Relaxed crystal structures

Fe3Co2Sn (P-3m1), relaxed in r2SCAN:
{"group": "P-3m1", "cell": {"a": 4.115, "c": 5.232}, "sites": [["Fe", "1a", 0, 0, 0], ["Fe", "2d", "1/3", "2/3", 0.1655], ["Co", "2d", "1/3", "2/3", 0.6976], ["Sn", "1b", 0, 0, 0.5]]}

Fe4Co3Sn (R-3m), relaxed in r2SCAN:
{"group": "R-3m", "cell": {"a": 4.13, "c": 20.679}, "sites": [["Sn", "3a", 0, 0, 0], ["Fe", "6c", 0, 0, 0.1306], ["Co", "6c", 0, 0, 0.2482], ["Fe", "6c", 0, 0, 0.3861], ["Co", "3b", 0, 0, 0.5]]}

Fe6CoSn (R-3m), relaxed in r2SCAN:
{"group": "R-3m", "cell": {"a": 4.133, "c": 20.576}, "sites": [["Sn", "3a", 0, 0, 0], ["Fe", "6c", 0, 0, 0.1304], ["Fe", "6c", 0, 0, 0.2508], ["Fe", "6c", 0, 0, 0.3844], ["Co", "3b", 0, 0, 0.5]]}

Fe5Co2Sn (R-3m), relaxed in r2SCAN:
{"group": "R-3m", "cell": {"a": 4.122, "c": 20.302}, "sites": [["Sn", "3a", 0, 0, 0], ["Co", "6c", 0, 0, 0.1298], ["Fe", "6c", 0, 0, 0.2478], ["Fe", "6c", 0, 0, 0.381], ["Fe", "3b", 0, 0, 0.5]]}

Fe6Co2Sn (R-3), relaxed in r2SCAN:
{"group": "R-3", "cell": {"a": 7.15, "c": 7.604}, "sites": [["Sn", "3a", 0, 0, 0], ["Co", "6c", 0, 0, 0.344], ["Fe", "18f", 0.3493, 0.0032, 0.1133]]}
